Relaxed point defects in Hg3CdTe4 (P-43m)

Each is one defect in a periodic cell, named by the atoms that it adds and removes. Nearby atoms may have rearranged, and its site needn't be the most stable one. Unless it was free, the lattice is the bulk crystal's, which may come from another functional.

Na in place of one Hg atom (Cd6Hg17NaTe24, charge +1), relaxed in r2SCAN+rVV10:
48
Lattice="6.5247 -6.5247 6.5247 6.5247 -6.5247 -6.5247 6.5247 13.0494 0" pbc="T T T"
Te 7.515 -4.242 -5.137
Te 11.36 -1.708 -4.884
Te 8.171 1.597 -4.908
Te 11.4 4.933 -4.921
Hg 9.903 0.08 -3.309
Hg 6.548 3.184 -3.259
Hg 13.017 3.342 -3.275
Hg 9.667 6.431 -3.311
Hg 13.015 -3.23 -3.186
Hg 10.186 -6.868 -2.861
Na 6.411 -3.148 -2.508
Te 14.66 -1.617 -1.579
Te 11.478 1.68 -1.629
Te 8.101 4.841 -1.62
Te 14.66 4.88 -1.554
Te 11.454 -4.868 -1.476
Te 8.348 -1.369 -1.475
Te 4.908 1.651 -1.534
Te 11.252 7.874 -1.495
Te 8.122 11.393 -1.444
Hg 16.384 3.076 -0.2
Hg 3.152 3.418 -0.162
Cd 13.247 -6.607 -0.125
Cd 19.396 0.115 -0.097
Hg 9.792 3.256 -0.065
Hg 16.309 -3.268 -0.007
Cd 13.116 0.103 0.01
Cd 6.459 6.426 0.01
Hg 9.83 -3.094 0.082
Cd 6.603 0.079 0.118
Cd 12.986 6.445 0.122
Hg 9.763 9.585 0.071
Te 12.023 -8.774 1.315
Te 8.208 -4.91 1.549
Te 4.85 -1.621 1.537
Te 11.588 -1.597 1.647
Te 14.736 1.709 1.647
Te 7.994 8.116 1.649
Te 8.156 1.772 1.682
Te 11.428 4.75 1.679
Hg 9.971 0.173 3.058
Hg 9.615 6.345 3.057
Hg 6.529 -3.257 3.157
Hg 13.093 3.247 3.352
Hg 9.385 -6.183 3.683
Te 8.252 -1.522 4.562
Te 11.342 8.041 4.556
Te 11.443 1.621 4.943

Na in place of one Hg atom (Cd12Hg35NaTe48, charge -1), relaxed in r2SCAN+rVV10:
96
Lattice="6.5247 13.0494 6.5247 6.5247 6.5247 -13.0494 -6.5247 13.0494 -6.5247" pbc="T T T"
Hg 3.262 13.058 -16.303
Hg 0.003 16.335 -16.309
Hg 3.261 26.099 -16.283
Te 1.639 17.965 -14.676
Te 4.876 21.199 -14.678
Cd 6.504 13.056 -13.062
Hg 3.257 16.308 -13.056
Hg 3.257 22.874 -13.057
Hg 3.278 9.825 -13.036
Cd 0.012 13.053 -13.048
Cd -0.025 19.564 -13.042
Cd 6.522 26.105 -13.047
Te 4.874 11.475 -11.47
Te 1.619 14.692 -11.42
Te -1.629 17.931 -11.396
Te 4.893 17.941 -11.422
Te 1.632 21.202 -11.44
Te 8.142 21.198 -11.427
Te 4.91 24.475 -11.407
Hg 0.027 9.791 -9.785
Na 6.528 9.813 -9.755
Hg 3.276 13.037 -9.827
Hg -3.251 13.057 -9.78
Hg 0 16.306 -9.787
Hg 6.523 16.294 -9.789
Hg 3.258 19.58 -9.792
Hg 6.528 22.845 -9.785
Hg 3.268 26.11 -9.79
Hg 3.27 6.535 -9.75
Te 1.654 11.425 -8.152
Te -1.607 14.678 -8.159
Te 4.892 14.661 -8.151
Te 1.629 17.944 -8.158
Te 8.153 17.94 -8.157
Te 4.904 21.198 -8.153
Te 1.63 24.472 -8.161
Te 8.146 24.471 -8.163
Te 4.865 8.1 -8.1
Te 8.199 11.496 -8.092
Te 11.417 21.198 -8.14
Te 4.904 27.734 -8.147
Hg 3.264 3.274 -6.521
Cd 0.005 6.528 -6.515
Hg 3.274 9.748 -6.538
Hg -3.255 9.8 -6.524
Cd -6.494 13.046 -6.529
Cd 0.005 13.04 -6.537
Cd 6.547 13.061 -6.511
Hg -3.277 16.272 -6.515
Hg 3.264 16.306 -6.531
Hg 9.794 16.311 -6.519
Cd -0.007 19.563 -6.527
Cd 6.534 19.575 -6.516
Hg 3.269 22.84 -6.526
Te 1.614 8.158 -4.882
Te -1.613 11.421 -4.901
Te 4.887 11.423 -4.911
Te -4.879 14.645 -4.942
Te 1.619 14.678 -4.9
Te 8.146 14.705 -4.872
Te -1.65 17.949 -4.906
Te 4.892 17.944 -4.895
Te 11.415 17.963 -4.899
Te 1.628 21.196 -4.912
Te 8.172 21.199 -4.902
Te 4.906 24.471 -4.896
Hg 3.255 6.524 -3.268
Hg -0.004 9.794 -3.273
Hg 6.524 9.788 -3.282
Hg 3.26 13.045 -3.269
Hg -3.281 13.07 -3.309
Hg -0.024 16.312 -3.266
Hg 3.264 19.581 -3.26
Hg 0.012 22.839 -3.27
Hg 0.002 3.265 -3.245
Hg 6.518 16.319 -3.246
Te 1.637 24.459 -1.653
Te 1.638 4.9 -1.619
Te -1.623 8.174 -1.645
Te 4.898 8.152 -1.634
Te 1.622 11.422 -1.632
Te 4.886 14.672 -1.624
Te 1.621 17.945 -1.634
Te 8.134 17.939 -1.621
Te -1.605 21.223 -1.635
Te 4.906 21.206 -1.627
Hg 3.257 9.785 -0.003
Cd -0.012 13.051 -0.01
Cd 6.528 13.051 0
Hg 3.258 16.316 0.004
Te 1.633 8.139 1.621
Te 4.897 11.42 1.622
Te 8.154 14.678 1.63
Te 4.893 17.947 1.635
Te 1.63 21.211 1.627
Hg 3.265 13.056 3.263

One interstitial Ag atom (AgCd6Hg18Te24), relaxed in r2SCAN+rVV10 with the lattice free:
49
Lattice="-6.5299 -6.5149 -0.0194 -6.5484 6.5334 -0.0099 19.5735 -0.0422 -19.5918" pbc="T T T"
Cd 13.028 -0.1 -19.588
Te 11.508 4.632 -18.058
Te 11.367 -1.765 -18.018
Te 8.037 1.57 -17.953
Te 14.514 1.655 -17.934
Hg 16.624 0.163 -16.936
Hg 9.877 0.035 -16.492
Hg 13.043 -3.22 -16.292
Hg 6.462 -3.264 -16.041
Te 8.332 5.045 -14.887
Te 8.184 -1.548 -14.699
Te 4.743 1.535 -14.702
Te 11.341 1.515 -14.582
Ag 6.761 3.152 -13.406
Hg 9.511 -3.386 -13.056
Hg 3.177 -3.214 -13.069
Cd 6.561 6.383 -13.107
Cd 6.427 -0.087 -13.042
Te 4.972 4.581 -11.528
Te 4.905 -1.771 -11.385
Te 1.452 1.554 -11.354
Te 8.047 1.577 -11.357
Hg 3.648 -6.413 -10.157
Hg 3.354 0.047 -9.937
Hg -0.041 -3.341 -9.498
Hg -0.012 3.273 -9.5
Te 1.763 5.029 -8.305
Te 1.663 -1.579 -8.185
Te -1.699 1.585 -8.065
Te 4.782 1.54 -8.02
Cd 0.027 6.411 -6.574
Hg 3.098 -3.289 -6.489
Cd -0.018 -0.074 -6.501
Hg 3.031 3.305 -6.518
Te -1.581 4.739 -4.952
Te -1.633 -1.759 -4.921
Te -5.015 1.59 -4.868
Te 1.529 1.618 -4.848
Hg -3.043 -6.421 -3.566
Hg -3.15 0.047 -3.434
Hg -6.567 -3.268 -3.084
Hg -6.568 3.27 -3.113
Te -4.818 5 -1.785
Te -4.861 -1.556 -1.671
Te -8.215 1.576 -1.597
Te -1.694 1.567 -1.543
Hg -3.416 -3.316 -0.058
Hg -3.475 3.26 -0.079
Cd -6.505 6.424 -0.057

One interstitial Mg atom (Cd8Hg24MgTe32), relaxed in r2SCAN+rVV10 with the lattice free:
65
Lattice="13.1598 0 0 0 13.1207 0 0 0 13.1207" pbc="T T T"
Te 1.709 1.614 1.612
Te 8.245 1.602 1.599
Te 4.973 4.899 1.638
Te 11.505 4.96 1.611
Te 8.252 8.143 1.611
Te 1.625 8.204 1.638
Te 4.889 11.489 1.612
Te 11.513 11.502 1.599
Hg 12.946 3.043 3.04
Hg 6.812 10.061 3.04
Hg 6.631 3.224 3.221
Hg 3.299 6.552 3.174
Hg 13.127 9.879 3.221
Hg 9.879 6.552 3.334
Hg 3.299 13.112 3.338
Hg 9.879 13.112 3.276
Te 4.973 1.641 4.896
Te 1.628 4.911 4.908
Te 8.218 4.891 4.888
Te 4.97 8.192 4.908
Te 11.54 8.212 4.888
Te 1.625 11.463 4.896
Te 11.505 1.614 4.957
Te 8.252 11.489 4.957
Hg 3.299 3.177 6.549
Hg 9.879 3.336 6.549
Mg 3.299 6.552 6.549
Cd 6.682 6.552 6.549
Cd 13.076 6.552 6.549
Hg 9.879 9.767 6.549
Hg 3.299 9.926 6.549
Cd 0.047 13.112 6.549
Cd 6.551 13.112 6.549
Te 8.252 1.614 8.14
Te 11.505 11.489 8.14
Te 1.625 1.641 8.201
Te 4.97 4.911 8.189
Te 11.54 4.891 8.209
Te 1.628 8.192 8.189
Te 8.218 8.212 8.209
Te 4.973 11.463 8.201
Hg 9.879 6.552 9.764
Hg 3.299 13.112 9.76
Hg 9.879 13.112 9.822
Hg 13.127 3.224 9.876
Hg 3.299 6.552 9.923
Hg 6.631 9.879 9.876
Hg 6.812 3.043 10.058
Hg 12.946 10.061 10.058
Te 4.889 1.614 11.486
Te 11.513 1.602 11.499
Te 1.625 4.899 11.46
Te 8.252 4.96 11.487
Te 11.505 8.143 11.487
Te 4.973 8.204 11.46
Te 1.709 11.489 11.486
Te 8.245 11.502 11.499
Hg 3.299 3.34 13.109
Hg 9.879 3.279 13.109
Cd 0.047 6.552 13.109
Cd 6.551 6.552 13.109
Hg 3.299 9.763 13.109
Hg 9.879 9.825 13.109
Cd 0.043 13.112 13.109
Cd 6.555 13.112 13.109

One interstitial Li atom (Cd8Hg24LiTe32), relaxed in r2SCAN+rVV10 with the lattice free:
65
Lattice="13.086 0 0 0 13.086 0 0 0 13.086" pbc="T T T"
Te 1.628 1.626 1.623
Te 8.186 1.618 1.615
Te 4.915 4.913 1.623
Te 11.444 4.921 1.615
Te 1.62 8.183 1.615
Te 8.179 8.177 1.633
Te 4.923 11.441 1.615
Te 11.45 11.448 1.633
Li 3.272 3.269 3.266
Hg 6.625 3.269 3.266
Hg 13.004 3.269 3.266
Hg 9.815 6.545 3.266
Hg 3.272 6.623 3.266
Hg 6.547 9.812 3.266
Hg 13.082 9.812 3.266
Hg 3.272 13.001 3.266
Hg 9.815 13.08 3.266
Te 4.915 1.626 4.91
Te 11.444 1.618 4.918
Te 1.628 4.913 4.91
Te 8.186 4.921 4.918
Te 4.923 8.183 4.918
Te 11.45 8.177 4.9
Te 1.62 11.441 4.918
Te 8.179 11.448 4.9
Hg 9.815 3.269 6.542
Cd 6.55 6.548 6.545
Hg 3.272 9.812 6.542
Hg 9.815 9.812 6.545
Cd 13.079 13.076 6.545
Hg 3.272 3.269 6.62
Cd 13.047 6.58 6.577
Cd 6.582 13.045 6.577
Te 1.62 1.618 8.18
Te 8.179 1.636 8.174
Te 4.923 4.921 8.18
Te 11.45 4.903 8.174
Te 1.638 8.177 8.174
Te 8.178 8.175 8.172
Te 4.905 11.448 8.174
Te 11.452 11.449 8.172
Hg 6.547 3.269 9.809
Hg 13.082 3.269 9.809
Hg 3.272 6.545 9.809
Hg 9.815 6.548 9.809
Hg 6.55 9.812 9.809
Hg 13.079 9.812 9.809
Hg 3.272 13.08 9.809
Hg 9.815 13.077 9.809
Te 4.923 1.618 11.439
Te 11.45 1.636 11.445
Te 1.62 4.921 11.439
Te 8.179 4.903 11.445
Te 4.905 8.177 11.445
Te 11.452 8.175 11.447
Te 1.638 11.448 11.445
Te 8.178 11.449 11.447
Hg 3.272 3.269 12.999
Cd 6.582 6.58 13.042
Cd 13.047 13.045 13.042
Hg 9.815 3.269 13.077
Cd 13.079 6.548 13.074
Hg 3.272 9.812 13.077
Hg 9.815 9.812 13.074
Cd 6.55 13.076 13.074

One interstitial Ni atom (Cd8Hg24NiTe32), relaxed in r2SCAN+rVV10 with the lattice free:
65
Lattice="13.0377 0.0447 0.0447 0.0442 13.0659 0.0463 0.0442 0.0463 13.0659" pbc="T T T"
Cd 13.006 6.567 0.107
Hg 9.768 9.716 0.078
Te 1.489 1.647 1.644
Te 4.938 4.73 1.623
Te 11.332 4.86 1.615
Te 4.861 11.352 1.604
Te 7.86 1.722 1.719
Te 1.554 8.178 1.718
Te 8.052 8.192 1.708
Te 11.383 11.45 1.682
Ni 5.762 2.648 2.645
Hg 3.267 6.411 3.116
Hg 9.974 6.757 3.146
Hg 3.272 13.066 3.154
Hg 9.646 13.099 3.182
Hg 12.969 3.411 3.408
Hg 6.47 9.896 3.419
Hg 0.105 10.035 3.366
Hg 7.09 4.037 4.034
Te 4.938 1.626 4.727
Te 11.332 1.618 4.857
Te 1.649 4.92 4.917
Te 4.871 8.087 4.875
Te 11.543 8.297 4.935
Te 1.76 11.541 5.007
Te 8.192 11.451 4.975
Te 8.733 5.478 5.475
Hg 3.267 3.118 6.408
Cd 6.545 13.109 6.542
Cd 13.006 0.11 6.564
Cd 13.077 6.605 6.603
Hg 3.311 9.708 6.554
Hg 9.806 9.747 6.597
Cd 6.496 6.739 6.736
Hg 9.974 3.149 6.754
Te 4.871 4.877 8.084
Te 1.554 1.721 8.175
Te 8.052 1.711 8.189
Te 1.599 8.227 8.224
Te 4.926 11.441 8.16
Te 11.437 11.479 8.191
Te 11.543 4.938 8.295
Te 8.117 8.364 8.362
Hg 9.768 0.081 9.713
Hg 3.311 6.557 9.705
Hg 9.806 6.6 9.744
Hg 3.238 13.068 9.701
Hg 6.47 3.422 9.893
Hg 0.105 3.369 10.032
Hg 13.037 9.96 9.958
Hg 6.51 10.05 10.047
Te 4.861 1.607 11.349
Te 11.383 1.684 11.447
Te 8.192 4.978 11.448
Te 4.926 8.163 11.438
Te 1.76 5.01 11.538
Te 11.437 8.194 11.477
Te 1.694 11.491 11.489
Te 8.273 11.57 11.567
Hg 3.272 3.157 13.063
Hg 9.646 3.185 13.096
Cd 6.545 6.545 13.106
Hg 3.238 9.704 13.066
Cd 6.51 13.115 13.112
Cd 13.052 13.14 13.137
